Relaxed surfaces of K2O6Sc3N6Zr6 (Cm)

Miller indices refer to the conventional cell with roughly a = 5.6 Å, b = 9.7 Å, c = 11.5 Å, beta = 99.3°. A slab's termination, or an adsorbate's site, needn't be the most stable one. Unless it was free, the lattice is the bulk crystal's, which may come from another functional.

A (001) slab (2 K, 6 N, 6 O, 3 Sc and 6 Zr atoms), relaxed in RPBE with the first 16 atoms held:
23
Lattice="5.6314 0 0 -2.8161 4.8768 0 0 0 27.3399" pbc="T T F"
K 2.82 1.628 6.661
O 3.738 0.026 8.723
O 0.971 1.637 8.723
O 3.746 3.228 8.723
Zr 1.893 3.279 9.848
Zr 1.853 0.005 9.851
Zr -0.923 1.607 9.851
N 0.002 0.003 11.131
N 2.818 1.631 11.122
N 0.003 3.256 11.122
Zr 3.779 0.005 12.474
Zr 0.929 1.609 12.474
Zr -1.885 3.275 12.474
N 1.878 0.004 13.805
N -0.936 1.629 13.805
N 1.88 3.257 13.818
Sc 2.8 1.63 15.225
Sc 0.013 3.27 15.225
Sc -2.805 4.863 15.248
O 3.773 0.034 16.168
O 0.907 1.629 16.168
O -1.857 3.226 16.167
K -0.946 1.645 18.2

A (001) slab (2 K, 6 N, 6 O, 3 Sc and 6 Zr atoms), relaxed in RPBE with the first 16 atoms held:
23
Lattice="5.6314 0 0 -2.8161 4.8768 0 0 0 27.3399" pbc="T T F"
K -0.946 1.647 6.692
O 3.771 0.034 8.702
O 0.907 1.629 8.703
O -1.857 3.227 8.704
Sc 2.811 4.868 9.63
Sc 2.812 1.64 9.656
Sc 0.014 3.255 9.656
N 1.878 0.004 11.035
N -0.936 1.629 11.035
N 1.88 3.257 11.022
Zr 3.779 0.005 12.366
Zr 0.929 1.609 12.366
Zr -1.885 3.275 12.366
N 0.002 0.003 13.709
N 2.818 1.631 13.718
N 0.003 3.256 13.718
Zr -0.911 1.621 15.011
Zr 1.874 3.282 15.014
Zr -0.957 4.864 15.011
O 3.738 0.028 16.135
O 0.972 1.635 16.135
O 3.744 3.227 16.134
K 2.82 1.628 18.201

A (001) slab with CO added as an adsorbate (1 C, 2 K, 6 N, 7 O, 3 Sc and 6 Zr atoms), relaxed in RPBE with the first 16 atoms held:
25
Lattice="2.8153 4.8768 0 -5.6314 0 0 0 0 27.3399" pbc="T T F"
K -2.811 1.628 6.661
O -1.893 0.026 8.723
O -4.66 1.637 8.723
O -1.885 3.228 8.723
Zr 1.893 3.279 9.848
Zr -3.778 0.005 9.851
Zr -0.923 1.607 9.851
N 0.002 0.003 11.131
N -2.814 1.631 11.122
N 0.003 3.256 11.122
Zr -1.853 0.005 12.474
Zr 0.929 1.609 12.474
Zr -1.885 3.275 12.474
N -3.753 0.004 13.805
N -0.936 1.629 13.805
N 1.88 3.257 13.818
Sc -2.831 1.631 15.229
Sc 0.013 3.27 15.229
Sc -2.805 4.864 15.253
O -1.859 0.032 16.167
O 0.909 1.63 16.167
O -1.858 3.228 16.167
K -0.946 1.651 18.224
C -1.792 1.263 21.211
O -2.069 1.129 22.321

A (001) slab with CO added as an adsorbate (1 C, 2 K, 6 N, 7 O, 3 Sc and 6 Zr atoms), relaxed in RPBE with the first 16 atoms held:
25
Lattice="2.8153 4.8768 0 -5.6314 0 0 0 0 27.3399" pbc="T T F"
K -0.946 1.647 6.692
O -1.861 0.034 8.702
O 0.907 1.629 8.703
O -1.857 3.227 8.704
Sc 2.811 4.868 9.63
Sc -2.82 1.64 9.656
Sc 0.014 3.255 9.656
N -3.753 0.004 11.035
N -0.936 1.629 11.035
N 1.88 3.257 11.022
Zr -1.853 0.005 12.366
Zr 0.929 1.609 12.366
Zr -1.885 3.275 12.366
N 0.002 0.003 13.709
N -2.814 1.631 13.718
N 0.003 3.256 13.718
Zr -0.903 1.615 15.013
Zr 1.875 3.292 15.016
Zr -0.966 4.859 15.014
O -1.894 0.026 16.137
O -4.66 1.637 16.137
O -1.886 3.228 16.137
K -2.814 1.629 18.181
C -3.179 1.638 21.214
O -3.25 1.642 22.365
